Relaxed crystal structures

SrIn2 (Imma), relaxed in r2SCAN:
{"group": "Imma", "cell": {"a": 5.127, "b": 8.176, "c": 8.562}, "sites": [["Sr", "4e", 0, 0.25, 0.0419], ["In", "8h", 0, 0.0608, 0.6617]]}

SrGa2 (Imma), relaxed in r2SCAN:
{"group": "Imma", "cell": {"a": 4.702, "b": 7.733, "c": 7.718}, "sites": [["Sr", "4e", 0, 0.25, 0.0478], ["Ga", "8h", 0, 0.0692, 0.6597]]}
